Relaxed structures from a DFT study of Ir (Fm-3m); in shear on (110) along [001]

They can include metastable forms, forms that only their symmetry keeps from distorting, and reference structures, such as a clean host or a free molecule. Many lattices were held, and may come from another functional.

The crystal (Ir), relaxed in r2SCAN with its shear strain held at 1.4% and its other strains free:
{"group": "C2/m", "cell": {"a": 4.677, "b": 2.718, "c": 2.718, "beta": 124.73}, "sites": [["Ir", "2a", 0, 0, 0]]}

The crystal (Ir), relaxed in r2SCAN with its shear strain held at 3.5% and its other strains free:
{"group": "C2/m", "cell": {"a": 4.633, "b": 2.718, "c": 2.721, "beta": 123.94}, "sites": [["Ir", "2a", 0, 0, 0]]}

The crystal (Ir), relaxed in r2SCAN with its shear strain held at 7% and its other strains free:
{"group": "C2/m", "cell": {"a": 4.565, "b": 2.719, "c": 2.73, "beta": 122.63}, "sites": [["Ir", "2a", 0, 0, 0]]}

The crystal (Ir), relaxed in r2SCAN with its shear strain held at 10.5% and its other strains free:
{"group": "C2/m", "cell": {"a": 4.503, "b": 2.721, "c": 2.745, "beta": 121.36}, "sites": [["Ir", "2a", 0, 0, 0]]}

The crystal (Ir), relaxed in r2SCAN with its shear strain held at 14% and its other strains free:
{"group": "C2/m", "cell": {"a": 4.448, "b": 2.724, "c": 2.766, "beta": 120.12}, "sites": [["Ir", "2a", 0, 0, 0]]}

The crystal (Ir), relaxed in r2SCAN with its shear strain held at 17.5% and its other strains free:
{"group": "C2/m", "cell": {"a": 4.403, "b": 2.723, "c": 2.793, "beta": 118.87}, "sites": [["Ir", "2a", 0, 0, 0]]}

The crystal (Ir), relaxed in r2SCAN with its shear strain held at 21% and its other strains free:
{"group": "C2/m", "cell": {"a": 4.369, "b": 2.72, "c": 2.822, "beta": 117.58}, "sites": [["Ir", "2a", 0, 0, 0]]}

The crystal (Ir), relaxed in r2SCAN with its shear strain held at 28% and its other strains free:
{"group": "C2/m", "cell": {"a": 4.32, "b": 2.713, "c": 2.87, "beta": 114.47}, "sites": [["Ir", "2a", 0, 0, 0]]}

The crystal (Ir), relaxed in r2SCAN with its shear strain held at 26.25% and its other strains free:
{"group": "C2/m", "cell": {"a": 4.326, "b": 2.716, "c": 2.863, "beta": 115.44}, "sites": [["Ir", "2a", 0, 0, 0]]}

The crystal (Ir), relaxed in r2SCAN with its shear strain held at 24.5% and its other strains free:
{"group": "C2/m", "cell": {"a": 4.338, "b": 2.718, "c": 2.849, "beta": 116.17}, "sites": [["Ir", "2a", 0, 0, 0]]}

The crystal (Ir), relaxed in PBEsol with its shear strain held at 1.4% and its other strains free:
{"group": "C2/m", "cell": {"a": 4.66, "b": 2.708, "c": 2.709, "beta": 124.73}, "sites": [["Ir", "2a", 0, 0, 0]]}

The crystal (Ir), relaxed in PBEsol with its shear strain held at 3.5% and its other strains free:
{"group": "C2/m", "cell": {"a": 4.616, "b": 2.708, "c": 2.711, "beta": 123.94}, "sites": [["Ir", "2a", 0, 0, 0]]}

The crystal (Ir), relaxed in PBEsol with its shear strain held at 7% and its other strains free:
{"group": "C2/m", "cell": {"a": 4.548, "b": 2.71, "c": 2.72, "beta": 122.63}, "sites": [["Ir", "2a", 0, 0, 0]]}

The crystal (Ir), relaxed in PBEsol with its shear strain held at 10.5% and its other strains free:
{"group": "C2/m", "cell": {"a": 4.487, "b": 2.712, "c": 2.735, "beta": 121.36}, "sites": [["Ir", "2a", 0, 0, 0]]}

The crystal (Ir), relaxed in PBEsol with its shear strain held at 14% and its other strains free:
{"group": "C2/m", "cell": {"a": 4.431, "b": 2.714, "c": 2.756, "beta": 120.12}, "sites": [["Ir", "2a", 0, 0, 0]]}

The crystal (Ir), relaxed in PBEsol with its shear strain held at 17.5% and its other strains free:
{"group": "C2/m", "cell": {"a": 4.386, "b": 2.714, "c": 2.782, "beta": 118.88}, "sites": [["Ir", "2a", 0, 0, 0]]}

The crystal (Ir), relaxed in PBEsol with its shear strain held at 21% and its other strains free:
{"group": "C2/m", "cell": {"a": 4.351, "b": 2.711, "c": 2.811, "beta": 117.57}, "sites": [["Ir", "2a", 0, 0, 0]]}

The crystal (Ir), relaxed in PBEsol with its shear strain held at 28% and its other strains free:
{"group": "C2/m", "cell": {"a": 4.307, "b": 2.699, "c": 2.853, "beta": 114.26}, "sites": [["Ir", "2a", 0, 0, 0]]}

The crystal (Ir), relaxed in PBEsol with its shear strain held at 26.25% and its other strains free:
{"group": "C2/m", "cell": {"a": 4.308, "b": 2.706, "c": 2.853, "beta": 115.46}, "sites": [["Ir", "2a", 0, 0, 0]]}

The crystal (Ir), relaxed in PBEsol with its shear strain held at 24.5% and its other strains free:
{"group": "C2/m", "cell": {"a": 4.32, "b": 2.708, "c": 2.838, "beta": 116.18}, "sites": [["Ir", "2a", 0, 0, 0]]}

The crystal (Ir), relaxed in RPBE with its shear strain held at 1.4% and its other strains free:
{"group": "C2/m", "cell": {"a": 4.728, "b": 2.747, "c": 2.748, "beta": 124.73}, "sites": [["Ir", "2a", 0, 0, 0]]}

The crystal (Ir), relaxed in RPBE with its shear strain held at 3.5% and its other strains free:
{"group": "C2/m", "cell": {"a": 4.684, "b": 2.748, "c": 2.751, "beta": 123.94}, "sites": [["Ir", "2a", 0, 0, 0]]}

The crystal (Ir), relaxed in RPBE with its shear strain held at 7% and its other strains free:
{"group": "C2/m", "cell": {"a": 4.615, "b": 2.749, "c": 2.76, "beta": 122.63}, "sites": [["Ir", "2a", 0, 0, 0]]}

The crystal (Ir), relaxed in RPBE with its shear strain held at 10.5% and its other strains free:
{"group": "C2/m", "cell": {"a": 4.553, "b": 2.751, "c": 2.776, "beta": 121.35}, "sites": [["Ir", "2a", 0, 0, 0]]}

The crystal (Ir), relaxed in RPBE with its shear strain held at 14% and its other strains free:
{"group": "C2/m", "cell": {"a": 4.498, "b": 2.753, "c": 2.797, "beta": 120.12}, "sites": [["Ir", "2a", 0, 0, 0]]}

The crystal (Ir), relaxed in RPBE with its shear strain held at 17.5% and its other strains free:
{"group": "C2/m", "cell": {"a": 4.454, "b": 2.752, "c": 2.824, "beta": 118.87}, "sites": [["Ir", "2a", 0, 0, 0]]}

The crystal (Ir), relaxed in RPBE with its shear strain held at 21% and its other strains free:
{"group": "C2/m", "cell": {"a": 4.42, "b": 2.748, "c": 2.854, "beta": 117.57}, "sites": [["Ir", "2a", 0, 0, 0]]}

The crystal (Ir), relaxed in RPBE with its shear strain held at 28% and its other strains free:
{"group": "C2/m", "cell": {"a": 4.379, "b": 2.736, "c": 2.898, "beta": 114.24}, "sites": [["Ir", "2a", 0, 0, 0]]}

The crystal (Ir), relaxed in RPBE with its shear strain held at 26.25% and its other strains free:
{"group": "C2/m", "cell": {"a": 4.38, "b": 2.743, "c": 2.897, "beta": 115.43}, "sites": [["Ir", "2a", 0, 0, 0]]}

The crystal (Ir), relaxed in RPBE with its shear strain held at 24.5% and its other strains free:
{"group": "C2/m", "cell": {"a": 4.391, "b": 2.745, "c": 2.883, "beta": 116.17}, "sites": [["Ir", "2a", 0, 0, 0]]}
